Relaxed surfaces of LiInGe (F-43m)

Miller indices refer to the conventional cell with roughly a = 6.3 Å. A slab's termination, or an adsorbate's site, needn't be the most stable one. Unless it was free, the lattice is the bulk crystal's, which may come from another functional.

A (111) slab (4 Ge, 4 In and 4 Li atoms), relaxed in r2SCAN with the first 6 atoms held:
12
Lattice="4.4679 0 0 -2.2339 3.8693 0 0 0 27.1081" pbc="T T F"
In 2.234 1.29 10.818
Ge 0 0 11.73
Li 0 2.58 12.642
In 0 0 14.466
Ge 0 2.58 15.378
Li 2.234 1.29 16.29
In 0 2.58 7.273
Ge 2.234 1.29 7.955
Li 0 0 9.042
In 0 2.58 18.151
Ge 2.234 1.29 19.108
Li 0 0 19.933

A (110) slab (7 Ge, 7 In and 7 Li atoms), relaxed in r2SCAN:
21
Lattice="4.4679 0 0 0 6.3185 0 0 0 27.7437" pbc="T T F"
Ge 2.234 1.498 6.955
Li 0 6.254 7.011
In 0 2.827 7.577
In 2.234 0.109 9.341
Li 2.234 3.235 9.425
Ge 0 4.827 9.382
Li 0 0.044 11.629
Ge 2.234 1.621 11.635
In 0 3.201 11.638
In 2.234 0.06 13.872
Li 2.234 3.203 13.872
Ge 0 4.797 13.872
Li 0 0.044 16.115
Ge 2.234 1.621 16.108
In 0 3.201 16.105
Li 2.234 3.235 18.319
In 2.234 0.109 18.402
Ge 0 4.827 18.361
In 0 2.827 20.167
Li 0 6.254 20.732
Ge 2.234 1.498 20.788

A (331) slab (10 Ge, 10 In and 10 Li atoms), relaxed in r2SCAN with the first 12 atoms held:
30
Lattice="4.4679 0 0 2.2339 9.7375 0 0 0 28.111" pbc="T T F"
In 4.468 4.1 11.519
Ge 2.234 2.563 11.881
Li 4.468 1.025 12.244
In 2.234 7.688 12.968
Ge 4.468 6.15 13.331
Li 2.234 4.613 13.693
In 2.234 1.538 14.418
Ge 0 0 14.78
Li 4.468 8.2 15.143
In 4.468 5.125 15.867
Ge 2.234 3.588 16.23
Li 4.468 2.05 16.592
Ge 2.234 1.366 7.322
In 4.468 2.808 7.586
Li 2.234 9.584 7.665
In 2.234 6.59 8.809
Ge 4.468 5.154 8.908
Li 2.234 3.544 9.349
In 2.234 0.579 9.969
Ge 2.234 8.761 10.365
Li 4.468 7.239 10.867
In 2.234 8.764 17.385
Ge 4.468 7.202 17.69
Li 2.234 5.623 18.039
In 2.234 2.557 18.778
Ge 4.468 0.995 19.21
Li 4.468 9.325 19.542
In 4.468 5.635 19.912
Ge 2.234 4.482 20.789
Li 4.468 2.867 21.062

A (211) slab (20 Ge, 20 In and 20 Li atoms), relaxed in r2SCAN with the first 24 atoms held:
60
Lattice="8.9358 0 0 0 10.944 0 0 0 25.9479" pbc="T T F"
Ge 0 0.912 11.039
Ge 4.468 0.912 11.039
Li 0 3.648 11.039
Li 4.468 3.648 11.039
In 0 9.12 11.039
In 4.468 9.12 11.039
Li 2.234 0 12.329
Li 6.702 0 12.329
In 2.234 5.472 12.329
In 6.702 5.472 12.329
Ge 2.234 8.208 12.329
Ge 6.702 8.208 12.329
In 0 1.824 13.619
In 4.468 1.824 13.619
Ge 0 4.56 13.619
Ge 4.468 4.56 13.619
Li 0 7.296 13.619
Li 4.468 7.296 13.619
Ge 2.234 0.912 14.909
Ge 6.702 0.912 14.909
Li 2.234 3.648 14.909
Li 6.702 3.648 14.909
In 2.234 9.12 14.909
In 6.702 9.12 14.909
Ge 1.355 1.076 6.932
Ge 7.58 1.075 6.937
Li 2.52 3.432 7.124
Li 6.417 3.434 7.125
In 2.158 9.506 7.491
In 6.779 9.504 7.491
In 4.467 5.442 8.025
Ge 4.468 8.298 8.296
Li 4.469 0.183 8.409
Ge 0.001 8.145 8.4
In 0.001 5.541 8.846
Li 0.001 10.806 8.797
In 2.171 1.733 9.625
In 6.765 1.735 9.629
Ge 2.315 4.537 9.664
Ge 6.623 4.539 9.664
Li 2.367 7.271 9.723
Li 6.573 7.276 9.723
Li 0.057 0.179 16.192
Li 4.408 0.178 16.199
In 8.924 5.388 16.248
Ge 0.004 8.189 16.232
Ge 4.462 8.193 16.235
In 4.472 5.39 16.257
In 2.227 1.794 17.539
In 6.69 1.773 17.544
Li 6.702 7.141 17.525
Li 2.231 7.193 17.47
Ge 2.233 4.542 17.575
Ge 6.696 4.513 17.588
In 5.245 9.584 18.48
In 8.16 9.59 18.469
Li 4.461 3.664 18.865
Li 8.935 3.671 18.859
Ge 0.032 1.047 19.001
Ge 4.421 1.037 19.002
